Relaxed surfaces of Ta5Mo2 (I4/mmm)

Miller indices refer to the conventional cell with roughly a = 3.2 Å, c = 22.8 Å. A slab's termination, or an adsorbate's site, needn't be the most stable one. Unless it was free, the lattice is the bulk crystal's, which may come from another functional.

A (107) slab (10 Mo and 25 Ta atoms), relaxed in r2SCAN:
35
Lattice="3.2346 0 0 -1.6173 16.1696 0 0 0 24.2677" pbc="T T F"
Ta 0 6.988 7.546
Ta 1.617 9.379 7.545
Ta 1.617 0.055 7.563
Mo 1.617 4.815 7.598
Mo 1.617 14.106 7.613
Ta 0 2.516 7.66
Ta 0 11.786 7.665
Mo 1.617 2.493 9.807
Ta 0 4.763 9.79
Ta 1.617 7.115 9.825
Mo 1.617 11.753 9.814
Ta 0 14.018 9.806
Ta 0 0.219 9.88
Ta 0 9.484 9.855
Mo 1.617 0.218 12.141
Ta 0 2.46 12.084
Ta 1.617 4.846 12.134
Mo 1.617 9.474 12.126
Ta 0 11.726 12.08
Ta 0 7.231 12.184
Ta 1.617 14.135 12.188
Ta 0 0.207 14.413
Ta 1.617 2.577 14.443
Ta 0 9.473 14.388
Ta 0 4.929 14.478
Mo 1.617 7.199 14.461
Ta 1.617 11.843 14.462
Mo 0 14.109 14.453
Ta 0 7.176 16.608
Ta 1.617 14.076 16.603
Ta 1.617 0.313 16.722
Ta 0 2.704 16.722
Mo 1.617 4.877 16.67
Ta 1.617 9.637 16.704
Mo 0 11.756 16.655

A (110) slab (10 Mo and 25 Ta atoms), relaxed in r2SCAN:
35
Lattice="4.5744 0 0 -2.2872 11.545 0 0 0 24.0489" pbc="T T F"
Ta 2.287 1.766 7.544
Mo 0 3.323 7.505
Mo 2.287 8.222 7.505
Ta 0 9.779 7.544
Ta 0 0 7.552
Ta 2.288 4.861 7.554
Ta 0 6.684 7.554
Ta 2.287 0 9.727
Ta 0 1.727 9.743
Mo 2.287 3.314 9.726
Ta 0 4.896 9.747
Ta 2.287 6.649 9.747
Mo 0 8.231 9.726
Ta 2.287 9.818 9.743
Ta 0 0 12.024
Ta 2.287 1.735 12.024
Mo 0 3.314 12.024
Ta 2.288 4.89 12.024
Ta 0 6.655 12.024
Mo 2.287 8.231 12.024
Ta 0 9.81 12.024
Ta 2.287 0 14.322
Ta 0 1.727 14.306
Mo 2.287 3.314 14.323
Ta 0 4.896 14.302
Ta 2.287 6.649 14.302
Mo 0 8.231 14.323
Ta 2.287 9.818 14.306
Ta 0 0 16.497
Ta 2.287 1.766 16.505
Mo 0 3.323 16.544
Ta 2.288 4.861 16.495
Ta 0 6.684 16.495
Mo 2.287 8.222 16.544
Ta 0 9.779 16.505

A (217) slab (16 Mo and 40 Ta atoms), relaxed in r2SCAN:
56
Lattice="7.2328 0 0 0.7233 12.6064 0 0 0 24.2478" pbc="T T F"
Ta 0.649 3.643 7.596
Ta 7.136 9.011 7.648
Ta 5.619 1.761 7.65
Mo 2.831 5.192 7.658
Ta 4.962 7.019 7.713
Mo 2.105 10.578 7.656
Ta 4.226 12.336 7.691
Ta 2.959 2.311 8.699
Ta 0.698 0.432 8.793
Ta 5.096 4.21 8.825
Mo 7.219 5.941 8.789
Ta 2.166 7.648 8.806
Ta 4.357 9.561 8.818
Mo 6.482 11.307 8.81
Ta 7.234 2.889 10.1
Ta 2.166 4.75 10.091
Mo 4.333 6.511 10.134
Ta 1.436 10.136 10.103
Mo 3.593 11.885 10.122
Ta 5.049 1.024 10.174
Ta 6.507 8.255 10.182
Mo 0.718 12.468 11.443
Ta 2.166 1.601 11.464
Ta 4.305 3.499 11.526
Ta 6.504 5.351 11.469
Mo 1.45 7.084 11.453
Ta 3.605 8.823 11.516
Ta 5.775 10.747 11.466
Ta 1.482 4.054 12.722
Ta 2.905 11.336 12.732
Mo 4.337 0.468 12.795
Ta 6.515 2.201 12.779
Ta 3.621 5.952 12.784
Mo 5.791 7.691 12.805
Ta 0.735 9.412 12.781
Mo 1.453 1.042 14.114
Ta 5.785 4.664 14.148
Ta 0.738 6.528 14.074
Mo 2.917 8.274 14.126
Ta 5.074 10.023 14.145
Ta 7.235 11.904 14.066
Ta 3.62 2.803 14.157
Ta 0.69 3.343 15.423
Mo 7.261 8.853 15.438
Ta 2.152 10.598 15.43
Ta 4.343 12.511 15.442
Mo 5.8 1.612 15.459
Ta 2.827 5.242 15.549
Ta 5.088 7.121 15.455
Ta 0.825 0.533 16.535
Mo 2.955 2.361 16.59
Ta 7.4 5.792 16.598
Ta 2.284 7.823 16.557
Mo 4.404 9.581 16.592
Ta 6.607 11.148 16.6
Ta 5.137 3.91 16.651

A (109) slab (24 Mo and 60 Ta atoms), relaxed in r2SCAN:
84
Lattice="3.2346 0 0 0 37.1569 0 0 0 26.9603" pbc="T T F"
Ta 0 0.162 7.666
Ta 1.617 2.455 7.934
Ta 0 21.12 8.066
Mo 0 4.72 8.187
Mo 1.617 23.282 8.212
Ta 1.617 6.824 8.403
Ta 0 25.419 8.403
Ta 1.617 27.782 8.744
Ta 0 9.21 8.762
Mo 0 30.025 8.926
Mo 1.617 11.439 8.965
Ta 1.617 32.19 9.08
Ta 0 13.597 9.168
Ta 0 34.563 9.311
Ta 1.617 15.962 9.412
Ta 0 18.328 9.794
Ta 1.617 37.001 9.822
Mo 0 2.126 10.085
Mo 1.617 20.678 10.065
Ta 1.617 4.361 10.381
Ta 0 22.941 10.395
Ta 0 6.686 10.731
Ta 1.617 25.27 10.733
Mo 1.617 8.918 10.937
Mo 0 27.511 10.909
Ta 1.617 29.764 11.119
Ta 0 11.145 11.172
Ta 1.617 13.474 11.444
Ta 0 32.102 11.37
Ta 0 15.827 11.728
Ta 1.617 34.426 11.68
Mo 1.617 18.083 11.963
Mo 0 36.678 12.014
Ta 1.617 1.791 12.306
Ta 0 20.35 12.292
Ta 0 4.163 12.749
Ta 1.617 22.734 12.763
Mo 1.617 6.396 13
Mo 0 24.986 12.976
Ta 0 8.602 13.218
Ta 1.617 27.221 13.17
Ta 1.617 10.951 13.505
Ta 0 29.578 13.455
Ta 1.617 31.928 13.743
Ta 0 13.309 13.79
Mo 1.617 15.544 13.985
Mo 0 34.133 13.961
Ta 0 17.796 14.197
Ta 1.617 36.367 14.212
Ta 0 1.582 14.654
Ta 1.617 20.18 14.668
Mo 1.617 3.851 14.946
Mo 0 22.447 14.997
Ta 1.617 24.703 15.232
Ta 0 6.103 15.281
Ta 0 27.056 15.517
Ta 1.617 8.428 15.59
Ta 0 10.766 15.841
Ta 1.617 29.385 15.789
Mo 0 31.612 16.023
Mo 1.617 13.019 16.051
Ta 0 15.26 16.227
Ta 1.617 33.844 16.229
Ta 1.617 17.589 16.565
Ta 0 36.169 16.579
Mo 1.617 1.246 16.876
Mo 0 19.852 16.895
Ta 0 3.529 17.138
Ta 1.617 22.202 17.167
Ta 0 24.567 17.549
Ta 1.617 5.967 17.649
Ta 1.617 26.933 17.793
Ta 0 8.34 17.88
Mo 1.617 10.505 18.034
Mo 0 29.091 17.995
Ta 0 12.747 18.217
Ta 1.617 31.319 18.199
Ta 1.617 15.111 18.558
Ta 0 33.706 18.558
Mo 0 17.248 18.748
Mo 1.617 35.81 18.773
Ta 1.617 19.41 18.894
Ta 0 0.918 19.026
Ta 1.617 3.211 19.294

A (109) slab (12 Mo and 30 Ta atoms), relaxed in r2SCAN:
42
Lattice="3.2346 0 0 -1.6173 18.5784 0 0 0 26.5761" pbc="T T F"
Ta 0 4.335 7.682
Mo 1.617 6.498 7.847
Ta 0 8.663 8.062
Ta 1.617 10.983 8.333
Ta 0 13.325 8.695
Mo 1.617 15.569 8.905
Ta 0 17.693 9.072
Ta 0 1.498 9.412
Mo 1.617 3.881 9.674
Ta 0 6.16 10.033
Ta 1.617 8.468 10.362
Ta 0 10.792 10.65
Mo 1.617 13.036 10.863
Ta 0 15.27 11.093
Ta 1.617 17.615 11.404
Mo 1.617 1.281 11.588
Ta 0 3.546 11.896
Ta 1.617 5.921 12.354
Ta 0 8.279 12.72
Mo 1.617 10.51 12.911
Ta 0 12.744 13.111
Ta 1.617 15.115 13.465
Mo 0 17.348 13.665
Ta 0 1.001 13.856
Ta 1.617 3.359 14.222
Ta 0 5.734 14.68
Mo 1.617 7.999 14.989
Ta 0 10.244 15.172
Ta 1.617 12.588 15.483
Mo 0 14.822 15.713
Ta 1.617 17.066 15.927
Ta 1.617 0.812 16.214
Ta 0 3.12 16.543
Mo 1.617 5.399 16.902
Ta 0 7.782 17.164
Ta 1.617 10.166 17.504
Mo 0 12.289 17.671
Ta 1.617 14.533 17.881
Ta 0 16.876 18.243
Ta 0 0.617 18.514
Mo 1.617 2.782 18.729
Ta 0 4.945 18.894

A (105) slab (8 Mo and 20 Ta atoms), relaxed in r2SCAN with the first 11 atoms held:
28
Lattice="3.2346 0 0 -1.6173 14.0954 0 0 0 25.0754" pbc="T T F"
Mo 1.617 13.097 10.829
Ta 0 10.883 11.252
Ta 1.617 8.528 11.578
Ta 0 6.174 11.903
Mo 1.617 3.959 12.327
Ta 0 1.743 12.749
Ta 0 13.458 13.056
Mo 1.617 11.241 13.478
Ta 0 9.027 13.902
Ta 1.617 6.673 14.227
Ta 0 4.318 14.552
Ta 0.001 5.326 7.7
Ta 1.618 3.01 7.89
Mo 0 0.891 8.246
Ta -0.001 12.795 8.665
Ta 1.617 10.462 8.928
Ta -0.001 8.145 9.288
Mo 1.618 5.84 9.65
Ta 0 3.563 10.138
Ta 1.617 1.21 10.448
Mo 1.617 2.091 14.946
Ta 1.617 13.964 15.397
Ta 0 11.502 15.698
Mo 1.617 9.307 16.093
Ta 0 7.152 16.453
Ta 1.618 4.83 16.823
Ta 0 2.451 17.149
Mo 1.617 0.396 17.4

A (111) slab (20 Mo and 50 Ta atoms), relaxed in r2SCAN:
70
Lattice="4.5744 0 0 -2.2872 23.203 0 0 0 26.1056" pbc="T T F"
Ta 0 6.773 7.73
Mo 2.287 8.317 7.737
Ta 0 9.786 7.877
Ta 2.287 11.538 8.058
Ta 0 13.244 8.225
Mo 2.287 14.797 8.33
Ta 0 16.325 8.517
Ta 2.287 18.131 8.689
Mo 0 19.672 8.781
Ta 2.287 21.219 8.966
Ta 0 22.982 9.15
Ta 0 1.518 9.295
Mo 2.287 3.049 9.397
Ta 0 4.598 9.613
Ta 2.287 6.362 9.663
Mo 0 7.986 9.918
Ta 2.287 9.559 10.085
Ta 0 11.273 10.24
Ta 2.287 12.994 10.417
Mo 0 14.57 10.542
Ta 2.287 16.142 10.702
Ta 0 17.883 10.867
Mo 2.287 19.458 10.993
Ta 0 21.032 11.155
Ta 2.287 22.753 11.308
Ta 2.287 1.276 11.502
Mo 0 2.851 11.635
Ta 2.287 4.431 11.813
Ta 0 6.175 12.02
Mo 2.287 7.729 12.176
Ta 0 9.305 12.347
Ta 2.287 11.038 12.517
Ta 0 12.764 12.681
Mo 2.287 14.336 12.827
Ta 0 15.906 12.97
Ta 2.287 17.658 13.136
Mo 0 19.228 13.279
Ta 2.287 20.801 13.425
Ta 0 22.527 13.589
Ta 0 1.056 13.759
Mo 2.287 2.633 13.93
Ta 0 4.187 14.085
Ta 2.287 5.93 14.293
Mo 0 7.51 14.471
Ta 2.287 9.086 14.604
Ta 0 10.812 14.797
Ta 2.287 12.532 14.95
Mo 0 14.107 15.112
Ta 2.287 15.681 15.239
Ta 0 17.422 15.404
Mo 2.287 18.995 15.564
Ta 0 20.571 15.689
Ta 2.287 22.291 15.866
Ta 2.287 0.802 16.021
Mo 0 2.375 16.188
Ta 2.287 3.999 16.443
Ta 0 5.764 16.493
Mo 2.287 7.313 16.709
Ta 0 8.844 16.811
Ta 2.287 10.582 16.955
Ta 0 12.346 17.14
Mo 2.287 13.892 17.324
Ta 0 15.434 17.417
Ta 2.287 17.24 17.589
Mo 0 18.767 17.776
Ta 2.287 20.32 17.881
Ta 0 22.027 18.047
Ta 0 0.575 18.229
Mo 2.287 2.044 18.369
Ta 0 3.588 18.376

A (111) slab (20 Mo and 50 Ta atoms), relaxed in r2SCAN with the first 26 atoms held:
70
Lattice="4.5744 0 0 -2.2872 23.203 0 0 0 26.1087" pbc="T T F"
Ta 2.287 12.997 11.036
Mo 0 14.56 11.191
Ta 2.287 16.125 11.346
Ta 0 17.89 11.521
Mo 2.287 19.456 11.676
Ta 0 21.019 11.83
Ta 2.287 22.752 12.002
Ta 2.287 1.283 12.174
Mo 0 2.845 12.329
Ta 2.287 4.411 12.484
Ta 0 6.176 12.659
Mo 2.287 7.741 12.814
Ta 0 9.304 12.969
Ta 2.287 11.038 13.14
Ta 0 12.771 13.312
Mo 2.287 14.334 13.467
Ta 0 15.9 13.622
Ta 2.287 17.665 13.797
Mo 0 19.23 13.952
Ta 2.287 20.793 14.107
Ta 0 22.527 14.278
Ta 0 1.057 14.45
Mo 2.287 2.62 14.605
Ta 0 4.186 14.76
Ta 2.287 5.95 14.935
Mo 0 7.516 15.09
Ta -0.001 0.073 7.738
Ta 2.286 1.892 7.762
Mo -0.001 3.375 7.851
Ta 2.287 4.913 8.036
Ta 0 6.687 8.213
Mo 2.287 8.209 8.313
Ta 0 9.762 8.507
Ta 2.287 11.498 8.684
Ta 0 13.247 8.857
Mo 2.287 14.806 8.964
Ta 0 16.325 9.166
Ta 2.287 18.123 9.332
Mo 0 19.639 9.415
Ta 2.287 21.183 9.623
Ta 0 22.934 9.579
Ta 0 1.51 9.93
Mo 2.287 3.103 10.056
Ta 0 4.675 10.22
Ta 2.287 6.416 10.399
Mo 0 7.988 10.529
Ta 2.287 9.561 10.699
Ta 0 11.274 10.859
Ta 2.287 9.09 15.236
Ta 0.001 10.804 15.42
Ta 2.287 12.518 15.58
Mo 0 14.093 15.752
Ta 2.288 15.671 15.884
Ta 0 17.419 16.044
Mo 2.288 18.985 16.202
Ta 0 20.617 16.443
Ta 2.287 22.352 16.502
Ta 2.287 0.883 16.653
Mo 0 2.418 16.839
Ta 2.287 3.947 16.931
Ta -0.001 5.755 17.109
Mo 2.287 7.283 17.31
Ta 0.001 8.839 17.422
Ta 2.288 10.579 17.594
Ta 0 12.325 17.774
Mo 2.288 13.867 17.967
Ta 0.001 15.38 18.063
Ta 2.288 17.207 18.238
Mo 0.001 18.659 18.391
Ta 2.288 20.203 18.391

A (310) slab (22 Mo and 55 Ta atoms), relaxed in r2SCAN:
77
Lattice="10.2288 0 0 5.1144 11.545 0 0 0 25.1288" pbc="T T F"
Ta 5.09 1.754 7.639
Mo 10.237 3.33 7.623
Mo 5.123 8.215 7.623
Ta 10.204 9.791 7.639
Ta 10.137 0 7.715
Ta 5.098 4.852 7.675
Ta 10.212 6.693 7.675
Ta 7.11 0 8.437
Mo 7.018 3.304 8.446
Mo 12.132 8.241 8.446
Ta 1.928 1.76 8.466
Ta 12.168 4.864 8.483
Ta 7.054 6.681 8.483
Ta 7.043 9.785 8.466
Ta 4.079 0 9.446
Ta 9.172 1.76 9.494
Mo 4.053 3.305 9.463
Ta 9.182 4.89 9.484
Ta 4.068 6.655 9.484
Mo 9.168 8.24 9.463
Ta 14.286 9.785 9.494
Ta 1 0 10.487
Ta 6.118 1.709 10.51
Mo 11.237 3.319 10.513
Ta 6.119 4.887 10.519
Ta 11.233 6.658 10.519
Mo 6.123 8.226 10.513
Ta 11.232 9.836 10.51
Mo 8.164 3.317 11.547
Mo 13.279 8.228 11.547
Ta 8.159 0 11.577
Ta 3.053 1.725 11.554
Ta 3.051 4.88 11.562
Ta 8.166 6.665 11.562
Ta 8.168 9.82 11.554
Ta 5.114 0 12.564
Ta 10.229 1.744 12.564
Mo 5.114 3.303 12.564
Ta 10.229 4.897 12.564
Ta 5.114 6.648 12.564
Mo 10.229 8.242 12.564
Ta 5.114 9.801 12.564
Ta 2.07 0 13.552
Ta 7.176 1.725 13.574
Mo 2.064 3.317 13.582
Ta 7.177 4.88 13.567
Ta 12.292 6.665 13.567
Mo 7.179 8.228 13.582
Ta 12.29 9.82 13.574
Ta 9.228 0 14.642
Ta 4.111 1.709 14.619
Mo 9.22 3.319 14.615
Ta 4.11 4.887 14.609
Ta 9.225 6.658 14.609
Mo 4.106 8.226 14.615
Ta 9.225 9.836 14.619
Ta 1.057 1.76 15.634
Ta 11.276 4.89 15.645
Ta 6.161 6.655 15.645
Ta 6.171 9.785 15.634
Ta 6.15 0 15.683
Mo 6.175 3.305 15.666
Mo 11.29 8.24 15.666
Ta 8.289 4.864 16.646
Ta 3.175 6.681 16.646
Ta 3.118 0 16.691
Ta 8.3 1.76 16.663
Mo 3.211 3.304 16.683
Mo 8.326 8.241 16.683
Ta 13.415 9.785 16.663
Ta 0.092 0 17.413
Ta 5.139 1.754 17.489
Mo 10.22 3.33 17.506
Ta 5.131 4.852 17.454
Ta 10.245 6.693 17.454
Mo 5.106 8.215 17.506
Ta 10.253 9.791 17.489

A (325) slab (24 Mo and 60 Ta atoms), relaxed in r2SCAN:
84
Lattice="11.6626 0 0 -0.4486 11.7608 0 0 0 25.3657" pbc="T T F"
Ta 10.853 7.383 7.722
Mo 1.371 8.832 7.771
Ta 3.576 10.513 7.964
Ta 6.203 0.651 8.055
Ta 8.563 2.419 8.13
Mo 10.806 4.054 8.24
Ta 1.339 5.724 8.348
Ta 3.602 7.526 8.452
Mo 5.809 9.173 8.534
Ta 10.737 0.87 8.728
Ta 8.001 10.848 8.664
Ta 1.304 2.665 8.868
Mo 3.54 4.27 8.983
Ta 5.782 5.884 9.161
Ta 8.038 7.766 9.229
Mo 10.277 9.378 9.307
Ta 3.609 1.047 9.534
Ta 0.879 10.982 9.458
Ta 5.83 2.843 9.735
Mo 8.023 4.444 9.79
Ta 10.312 6.092 10.006
Ta 0.906 7.89 10.147
Mo 3.152 9.517 10.272
Ta 5.377 11.182 10.416
Ta 8.069 1.206 10.499
Ta 10.326 2.969 10.605
Mo 0.905 4.605 10.745
Ta 3.15 6.236 10.913
Ta 5.403 8.056 11
Mo 7.628 9.705 11.097
Ta 9.873 11.358 11.222
Ta 0.911 1.353 11.324
Ta 3.143 3.127 11.469
Mo 5.373 4.785 11.596
Ta 7.608 6.412 11.723
Ta 9.845 8.247 11.844
Mo 0.428 9.886 11.969
Ta 2.678 11.519 12.133
Ta 5.364 1.534 12.271
Ta 7.607 3.317 12.354
Mo 9.854 4.954 12.476
Ta 0.44 6.59 12.633
Ta 2.7 8.421 12.733
Mo 4.949 10.057 12.89
Ta 7.195 11.694 13.011
Ta 9.887 1.716 13.094
Ta 0.462 3.492 13.233
Mo 2.712 5.126 13.397
Ta 4.957 6.764 13.522
Ta 7.195 8.6 13.643
Mo 9.43 10.227 13.769
Ta 0.445 0.123 13.896
Ta 2.677 1.898 14.041
Ta 4.929 3.653 14.143
Mo 7.175 5.306 14.268
Ta 9.399 6.955 14.366
Ta -0.01 8.776 14.452
Mo 2.235 10.407 14.621
Ta 4.925 0.282 14.761
Ta 7.182 2.044 14.867
Ta 9.426 3.83 14.949
Mo -0.012 5.495 15.094
Ta 2.234 7.121 15.219
Ta 4.49 8.919 15.36
Ta 9.421 0.408 15.631
Mo 6.779 10.568 15.576
Ta -0.021 2.203 15.831
Ta 2.261 4.029 15.908
Mo 4.526 5.633 16.059
Ta 6.764 7.246 16.137
Ta 9.021 9.127 16.204
Mo -0.4 10.741 16.383
Ta 2.285 0.586 16.498
Ta 4.514 2.38 16.637
Ta 6.802 4.164 16.702
Mo 8.993 5.839 16.831
Ta 11.2 7.486 16.914
Ta 1.801 9.288 17.018
Mo 3.996 10.958 17.126
Ta 6.688 0.831 17.236
Ta 9.048 2.599 17.311
Ta 11.227 4.499 17.401
Mo 1.768 6.179 17.594
Ta 3.95 7.628 17.643

A (219) slab (18 Mo and 45 Ta atoms), relaxed in r2SCAN with the first 23 atoms held:
63
Lattice="7.2328 0 0 -2.1699 13.2537 0 0 0 26.0151" pbc="T T F"
Ta 0.723 4.004 11.005
Ta 5.786 2.131 11.23
Ta 3.616 0.259 11.456
Mo -0.723 11.789 11.597
Ta 4.34 10.063 11.74
Ta 2.17 8.164 11.981
Mo 0 6.438 12.123
Ta 5.063 4.714 12.265
Ta 2.893 2.842 12.49
Ta 0.723 0.969 12.716
Mo 3.616 12.5 12.857
Ta 1.447 10.774 13
Ta -0.723 8.874 13.241
Mo 4.34 7.148 13.383
Ta 2.17 5.425 13.525
Ta 0 3.552 13.75
Ta 5.063 1.68 13.976
Mo 0.723 13.21 14.117
Ta -1.447 11.484 14.26
Ta 3.616 9.585 14.501
Mo 1.447 7.859 14.644
Ta -0.723 6.135 14.785
Ta 4.34 4.263 15.01
Ta 7.085 0.079 7.709
Ta 2.775 11.349 7.895
Mo 0.631 9.56 8.005
Ta 5.694 7.976 8.152
Ta 3.51 5.985 8.393
Mo 1.432 4.138 8.534
Ta 6.421 2.558 8.602
Ta 4.32 0.654 8.653
Ta -0.042 12.021 8.953
Mo 5.019 10.375 9.076
Ta 2.9 8.635 9.239
Ta 0.728 6.722 9.431
Mo 5.772 5.026 9.569
Ta 1.474 1.398 9.809
Ta 3.654 3.282 9.768
Ta 4.309 12.828 10.224
Mo 2.149 11.059 10.355
Ta -0.011 9.317 10.494
Ta 5.057 7.467 10.724
Mo 2.888 5.722 10.845
Ta 2.175 2.429 15.225
Mo 0.017 0.676 15.394
Ta 2.895 12.194 15.512
Ta 0.734 10.325 15.735
Mo 5.817 8.587 15.868
Ta 3.65 6.826 16.178
Ta 1.386 4.981 16.326
Ta 6.47 3.106 16.477
Mo 4.354 1.389 16.671
Ta 0.009 12.933 16.797
Ta 5.047 11.005 17.004
Mo 2.938 9.32 17.132
Ta 0.801 7.627 17.287
Ta 5.976 5.721 17.495
Ta 3.676 3.891 17.558
Mo 1.504 2.25 17.702
Ta 6.628 0.412 17.842
Ta 2.267 11.673 18.085
Mo 0.07 10.037 18.223
Ta 5.232 8.301 18.287

A (1 1 14) slab (16 Mo and 40 Ta atoms), relaxed in r2SCAN:
56
Lattice="4.5744 0 0 0 19.7389 0 0 0 24.4146" pbc="T T F"
Ta 0 5.551 7.564
Ta 0 8.427 7.647
Ta 0 16.856 7.606
Mo 0 2.963 7.69
Mo 0 14.311 7.718
Ta 0 0.042 7.815
Ta 0 11.389 7.807
Ta 2.287 6.799 8.74
Ta 2.287 3.9 8.808
Ta 2.287 15.208 8.841
Mo 2.287 1.128 8.87
Ta 2.287 9.671 8.887
Mo 2.287 12.45 8.891
Ta 2.287 18.072 8.883
Ta 0 2.039 10.118
Ta 0 13.341 10.139
Ta 0 4.886 10.185
Mo 0 10.554 10.192
Mo 0 18.98 10.214
Ta 0 7.746 10.254
Ta 0 16.194 10.285
Ta 2.287 0.157 11.505
Mo 2.287 8.702 11.521
Ta 2.287 11.46 11.507
Ta 2.287 3.025 11.557
Ta 2.287 5.929 11.579
Ta 2.287 14.353 11.622
Mo 2.287 17.134 11.555
Ta 0 9.615 12.793
Ta 0 18.039 12.836
Ta 0 1.204 12.858
Ta 0 4.072 12.909
Mo 0 6.834 12.859
Ta 0 12.508 12.908
Mo 0 15.266 12.893
Ta 2.287 7.773 14.13
Mo 2.287 4.988 14.2
Mo 2.287 13.413 14.222
Ta 2.287 16.222 14.161
Ta 2.287 19.082 14.23
Ta 2.287 2.19 14.297
Ta 2.287 10.627 14.275
Mo 0 3.101 15.544
Ta 0 5.896 15.531
Mo 0 11.518 15.523
Ta 0 14.297 15.528
Ta 0 0.329 15.606
Ta 0 8.76 15.573
Ta 0 17.169 15.675
Ta 2.287 4.187 16.6
Ta 2.287 12.579 16.607
Mo 2.287 1.266 16.724
Mo 2.287 9.657 16.696
Ta 2.287 7.112 16.809
Ta 2.287 15.541 16.767
Ta 2.287 18.417 16.851

A (1 0 13) slab (14 Mo and 35 Ta atoms), relaxed in r2SCAN:
49
Lattice="3.2346 0 0 -1.6173 23.9862 0 0 0 25.8582" pbc="T T F"
Ta 0 6.52 7.716
Ta 1.617 15.912 8.125
Mo 1.617 8.608 8.211
Ta 1.617 1.244 8.423
Mo 0 18.016 8.574
Ta 0 10.677 8.734
Ta 0 3.492 8.996
Ta 1.617 20.114 9.083
Ta 1.617 12.913 9.44
Mo 1.617 5.758 9.627
Ta 0 22.38 9.682
Mo 0 15.182 10.042
Ta 0 7.94 10.32
Ta 0 0.696 10.531
Ta 1.617 17.384 10.705
Ta 1.617 10.185 11.045
Mo 1.617 2.903 11.103
Ta 0 19.63 11.356
Mo 0 12.33 11.592
Ta 0 5.077 11.782
Ta 1.617 21.869 12.019
Ta 1.617 14.498 12.207
Ta 1.617 7.338 12.602
Mo 1.617 0.046 12.653
Ta 0 16.784 12.929
Mo 0 9.536 13.205
Ta 0 2.244 13.256
Ta 1.617 19.07 13.651
Ta 1.617 11.699 13.84
Ta 1.617 4.506 14.076
Mo 0 21.238 14.267
Ta 0 13.938 14.503
Mo 0 6.679 14.756
Ta 1.617 23.383 14.813
Ta 1.617 16.184 15.153
Ta 1.617 8.886 15.327
Ta 1.617 1.642 15.538
Mo 0 18.387 15.816
Mo 0 3.824 16.231
Ta 0 11.188 16.176
Ta 1.617 20.655 16.418
Ta 1.617 13.454 16.776
Ta 1.617 6.09 16.862
Ta 0 22.892 17.124
Mo 0 15.552 17.284
Ta 0 8.338 17.435
Mo 0 0.975 17.648
Ta 1.617 17.657 17.733
Ta 1.617 3.063 18.143

A (2 1 11) slab (18 Mo and 45 Ta atoms), relaxed in r2SCAN with the first 23 atoms held:
63
Lattice="7.2328 0 0 2.1699 14.0209 0 0 0 25.4148" pbc="T T F"
Ta 4.34 4.925 10.818
Ta 7.956 11 11.023
Ta 2.17 3.08 11.211
Mo 5.786 9.294 11.321
Mo 7.233 1.377 11.507
Ta 3.616 7.591 11.616
Ta 7.233 13.692 11.804
Ta 1.447 5.746 12.009
Ta 5.063 11.821 12.214
Ta 6.51 3.901 12.402
Mo 2.893 10.115 12.512
Mo 4.34 2.198 12.698
Ta 7.956 8.412 12.807
Ta 2.17 0.492 12.995
Ta 5.786 6.567 13.2
Ta 2.17 12.642 13.406
Ta 3.616 4.722 13.593
Mo 7.233 10.936 13.703
Mo 1.447 3.018 13.889
Ta 5.063 9.232 13.999
Ta 6.51 1.312 14.186
Ta 2.893 7.388 14.391
Ta 6.51 13.463 14.597
Ta 1.992 8.55 7.727
Ta 3.479 0.633 7.934
Mo 7.176 6.797 7.961
Mo 3.598 12.895 8.142
Ta 5.029 5.114 8.25
Ta 8.592 11.239 8.349
Ta 2.724 3.263 8.497
Ta 6.464 9.305 8.665
Ta 0.659 1.363 8.844
Mo 4.319 7.61 8.955
Mo 7.921 13.713 9.157
Ta 2.214 5.964 9.251
Ta 5.813 12.059 9.443
Ta 7.303 4.098 9.576
Ta 3.62 10.16 9.725
Ta 5.054 2.277 9.91
Mo 1.419 8.464 10.158
Mo 2.873 0.544 10.358
Ta 6.505 6.74 10.463
Ta 2.89 12.848 10.628
Ta 7.949 5.573 14.765
Mo 4.351 11.768 14.88
Mo 5.81 3.846 15.048
Ta 2.192 10.025 15.163
Ta 3.612 2.138 15.465
Ta 7.191 8.252 15.737
Ta 1.418 0.255 15.76
Ta 5.022 6.364 15.959
Mo 8.707 12.572 16.091
Mo 2.917 4.691 16.244
Ta 6.536 10.939 16.367
Ta 0.763 3.004 16.556
Ta 4.345 9.084 16.822
Ta 5.872 1.076 16.864
Ta 2.247 7.175 17.031
Mo 5.807 13.492 17.075
Mo 7.239 5.517 17.252
Ta 3.708 11.699 17.357
Ta 5.216 3.762 17.472
Ta 1.587 9.722 17.719
